Relaxed structures from a DFT study of TiF4 adsorbed on fluorinated α-Al2O3(0001), with 15.3 bridging F per nm²

They can include metastable forms and reference structures, such as a clean host or a free molecule. Learned potentials proposed many of the starting structures, and made any amorphous part.

A slab (Al42F46O42Ti), relaxed in r2SCAN+rVV10 with the first 28 atoms held:
131
Lattice="12.5758 0 0 -6.2879 10.891 0 0 0 23" pbc="T T F"
F 10.91 0.639 5
F 1.387 1.123 5.001
F 3.873 1.349 5.001
F 6.419 2.195 5.001
F 9.472 2.679 5
F -0.618 2.905 5
F 1.928 3.751 5
F 4.981 4.235 5
F 7.466 4.461 5
F -2.563 5.307 5
F 0.489 5.791 5
F 2.975 6.017 5
F 5.521 6.863 5
F -4.002 7.347 5
F -1.516 7.573 5
F 1.03 8.419 5.001
F 4.082 8.903 5
F 6.568 9.129 5
F -3.462 9.975 5
F -0.409 10.459 5
F 2.077 10.684 5
Al 5.391 1.038 5.824
Al 0.899 2.593 5.824
Al 8.984 4.149 5.824
Al 4.492 5.705 5.824
Al 0.001 7.261 5.824
Al -4.49 8.817 5.824
Al 3.594 10.373 5.824
Al 2.696 0.519 6.153
Al 10.78 2.075 6.152
Al 6.289 3.631 6.153
Al 1.797 5.186 6.152
Al -2.694 6.742 6.152
Al 5.391 8.298 6.152
Al 0.899 9.854 6.153
O 4.28 0.076 7.067
O 6.778 0.556 7.067
O 9.605 0.924 7.066
O -0.212 1.632 7.066
O 2.287 2.112 7.066
O 5.113 2.48 7.066
O 7.873 3.188 7.066
O 10.371 3.667 7.065
O 0.622 4.036 7.066
O 3.381 4.744 7.065
O 5.88 5.224 7.065
O 8.706 5.591 7.065
O -1.11 6.3 7.066
O 1.388 6.779 7.065
O 4.215 7.147 7.065
O 6.975 7.856 7.065
O -3.102 8.337 7.067
O -0.276 8.704 7.066
O 2.484 9.412 7.066
O 4.982 9.891 7.066
O -4.766 10.259 7.067
Al 0 0 7.881
Al 8.086 1.556 7.882
Al 3.594 3.113 7.879
Al -0.898 4.668 7.881
Al 7.187 6.224 7.88
Al 2.696 7.779 7.88
Al -1.794 9.335 7.882
Al 5.391 1.037 8.426
Al 0.898 2.595 8.425
Al 8.983 4.148 8.426
Al 4.492 5.706 8.425
Al 0.001 7.26 8.425
Al -4.49 8.817 8.427
Al 3.594 10.372 8.426
O 8.362 0.113 9.241
O 11.189 0.482 9.242
O 1.111 0.963 9.241
O 3.871 1.666 9.242
O 6.697 2.038 9.242
O 9.197 2.516 9.242
O -0.622 3.224 9.242
O 2.206 3.594 9.241
O 4.705 4.073 9.238
O 7.462 4.78 9.24
O -2.286 5.149 9.24
O 0.214 5.628 9.241
O 2.972 6.336 9.241
O 5.799 6.706 9.241
O 8.298 7.183 9.239
O -1.519 7.891 9.241
O 1.309 8.261 9.24
O 3.808 8.74 9.241
O 6.565 9.448 9.241
O -3.181 9.82 9.248
O -0.687 10.297 9.246
Al 2.691 0.521 10.156
Al 10.779 2.074 10.164
Al 6.289 3.63 10.163
Al 1.797 5.187 10.163
Al -2.696 6.739 10.161
Al 5.391 8.298 10.162
Al 0.901 9.853 10.161
Al 0 0 10.478
Al 8.084 1.556 10.479
Al 3.594 3.114 10.473
Al -0.898 4.667 10.477
Al 7.186 6.223 10.476
Al 2.697 7.779 10.476
Al -1.793 9.325 10.48
F 7.056 0.397 11.309
F 9.599 1.241 11.311
F -0.484 1.469 11.31
F 2.571 1.955 11.308
F 5.107 2.8 11.305
F 7.598 3.025 11.31
F -1.927 3.512 11.31
F 0.617 4.354 11.31
F 3.108 4.58 11.31
F 6.156 5.069 11.309
F 8.7 5.905 11.308
F -1.385 6.137 11.309
F 1.667 6.625 11.31
F 4.211 7.465 11.31
F 6.702 7.692 11.309
F -2.836 8.176 11.301
F -0.275 9.016 11.305
F 2.213 9.248 11.309
F 5.261 9.735 11.311
F -4.769 10.574 11.303
F -2.281 10.799 11.333
F 5.369 1.199 13.648
F -1.804 9.338 13.698
F 2.558 0.596 13.882
Ti 4.182 0.077 14.271
F 4.33 0.061 16.011

A slab (Al42F46O42Ti), relaxed in r2SCAN+rVV10 with the first 28 atoms held:
131
Lattice="12.5758 0 0 -6.2879 10.891 0 0 0 23" pbc="T T F"
F 10.91 0.639 5
F 1.387 1.123 5.001
F 3.873 1.349 5.001
F 6.419 2.195 5.001
F 9.472 2.679 5
F -0.618 2.905 5
F 1.928 3.751 5
F 4.981 4.235 5
F 7.466 4.461 5
F -2.563 5.307 5
F 0.489 5.791 5
F 2.975 6.017 5
F 5.521 6.863 5
F -4.002 7.347 5
F -1.516 7.573 5
F 1.03 8.419 5.001
F 4.082 8.903 5
F 6.568 9.129 5
F -3.462 9.975 5
F -0.409 10.459 5
F 2.077 10.684 5
Al 5.391 1.038 5.824
Al 0.899 2.593 5.824
Al 8.984 4.149 5.824
Al 4.492 5.705 5.824
Al 0.001 7.261 5.824
Al -4.49 8.817 5.824
Al 3.594 10.373 5.824
Al 2.696 0.519 6.153
Al 10.78 2.074 6.152
Al 6.289 3.631 6.152
Al 1.797 5.187 6.151
Al -2.694 6.742 6.152
Al 5.39 8.298 6.152
Al 0.899 9.854 6.152
O 4.28 0.076 7.066
O 6.778 0.556 7.066
O 9.605 0.924 7.066
O -0.211 1.632 7.066
O 2.287 2.113 7.067
O 5.114 2.48 7.066
O 7.873 3.188 7.065
O 10.371 3.668 7.065
O 0.623 4.035 7.066
O 3.381 4.743 7.066
O 5.88 5.223 7.066
O 8.706 5.591 7.065
O -1.11 6.3 7.064
O 1.389 6.78 7.065
O 4.215 7.147 7.066
O 6.975 7.856 7.065
O -3.103 8.336 7.065
O -0.276 8.703 7.066
O 2.483 9.412 7.066
O 4.982 9.891 7.066
O -4.767 10.259 7.066
Al 0.001 0 7.881
Al 8.086 1.556 7.881
Al 3.595 3.112 7.879
Al -0.898 4.668 7.879
Al 7.187 6.224 7.88
Al 2.695 7.78 7.882
Al -1.796 9.336 7.881
Al 5.391 1.037 8.425
Al 0.899 2.593 8.426
Al 8.983 4.148 8.425
Al 4.493 5.705 8.425
Al 0 7.262 8.424
Al -4.49 8.817 8.425
Al 3.594 10.372 8.426
O 8.362 0.112 9.242
O 11.189 0.482 9.241
O 1.113 0.962 9.242
O 3.869 1.668 9.239
O 6.698 2.038 9.24
O 9.197 2.516 9.241
O -0.622 3.224 9.24
O 2.207 3.596 9.246
O 4.704 4.074 9.244
O 7.463 4.78 9.241
O -2.287 5.15 9.241
O 0.211 5.628 9.236
O 2.973 6.333 9.243
O 5.8 6.706 9.239
O 8.299 7.184 9.241
O -1.52 7.892 9.241
O 1.308 8.261 9.241
O 3.807 8.739 9.241
O 6.566 9.448 9.241
O -3.184 9.818 9.241
O -0.684 10.296 9.241
Al 2.695 0.518 10.163
Al 10.78 2.074 10.163
Al 6.29 3.63 10.164
Al 1.791 5.187 10.152
Al -2.694 6.742 10.162
Al 5.391 8.298 10.161
Al 0.9 9.853 10.163
Al 0.001 0 10.477
Al 8.085 1.556 10.476
Al 3.597 3.108 10.473
Al -0.9 4.666 10.474
Al 7.187 6.223 10.475
Al 2.696 7.778 10.48
Al -1.795 9.335 10.476
F 7.057 0.4 11.31
F 9.6 1.241 11.31
F -0.485 1.469 11.31
F 2.569 1.958 11.312
F 5.112 2.788 11.3
F 7.601 3.025 11.309
F -1.927 3.512 11.31
F 0.618 4.354 11.302
F 3.111 4.579 11.33
F 6.155 5.07 11.307
F 8.702 5.91 11.31
F -1.382 6.136 11.309
F 1.656 6.619 11.299
F 4.215 7.459 11.304
F 6.703 7.692 11.309
F -2.824 8.18 11.31
F -0.281 9.021 11.31
F 2.21 9.246 11.312
F 5.26 9.735 11.309
F -4.772 10.578 11.311
F -2.281 10.804 11.31
F 3.031 6.513 13.741
F 4.724 4.173 13.763
F 1.87 3.864 13.869
Ti 3.223 4.873 14.327
F 3.282 4.934 16.072
